Relaxed structures: I4/mmm Ca4As2O(001) on Fm-3m CaF2(111)

3 cells of Ca4As2O(001) on 5 of CaF2(111), with [1-10] along [1-21]; the film is strained by +3.7% and −0.2% in the plane and −0.6% along its normal. The learned potential PET-MAD placed the film on the substrate, for up to three pairs of terminations. DFT then relaxed up to 6 Å on each side of the interface, with the rest of the substrate held and the rest of the film rigid, and the same atoms of each slab alone.

The strained slab of I4/mmm Ca4As2O(001) alone (18 As, 36 Ca and 9 O atoms), relaxed in r2SCAN+rVV10:
63
Lattice="0 6.6465 0 -9.5934 -3.3233 0 0 0 33.6" pbc="T T F"
Ca -6.405 0.67 6.685
Ca -0.002 0.666 6.689
Ca -3.203 4.043 6.685
As -3.206 0.647 7.08
As -6.407 3.988 7.08
As -0.006 3.988 7.084
O -6.404 0.669 9.117
O -0.008 0.669 9.121
O -3.205 3.993 9.118
Ca -8.007 -0.991 9.171
Ca -4.807 -0.991 9.178
Ca -8.001 2.33 9.175
Ca -4.804 2.333 9.161
Ca -1.611 2.329 9.162
Ca -1.602 5.653 9.182
As -3.205 0.669 11.255
As -6.403 3.992 11.255
As -0.007 3.992 11.255
Ca -6.404 0.67 11.786
Ca -0.008 0.67 11.786
Ca -3.206 3.993 11.786
Ca -3.206 0.671 14.196
Ca -6.403 3.994 14.196
Ca -0.008 3.994 14.196
As -6.405 0.669 14.727
As -0.009 0.669 14.727
As -3.207 3.992 14.727
Ca -8.003 -0.992 16.806
Ca -4.804 -0.992 16.808
O -3.206 0.671 16.805
Ca -8.002 2.331 16.808
Ca -4.806 2.331 16.806
Ca -1.606 2.331 16.808
O -6.404 3.994 16.805
O -0.008 3.994 16.805
Ca -1.608 5.654 16.806
As -6.403 0.669 18.886
As -0.007 0.669 18.886
As -3.205 3.992 18.886
Ca -3.206 0.67 19.417
Ca -6.404 3.993 19.417
Ca -0.008 3.993 19.417
Ca -6.403 0.671 21.827
Ca -0.008 0.671 21.827
Ca -3.206 3.994 21.827
As -3.207 0.669 22.359
As -6.405 3.992 22.359
As -0.009 3.992 22.359
Ca -8.002 -0.993 24.431
Ca -4.806 -0.992 24.432
Ca -8.004 2.331 24.432
Ca -4.805 2.33 24.431
Ca -1.608 2.331 24.432
Ca -1.607 5.653 24.431
O -6.405 0.669 24.477
O -0.009 0.669 24.477
O -3.207 3.992 24.477
As -3.206 0.663 26.52
As -6.404 3.986 26.52
As -0.008 3.986 26.52
Ca -6.403 0.676 26.915
Ca -0.007 0.676 26.915
Ca -3.205 3.999 26.915
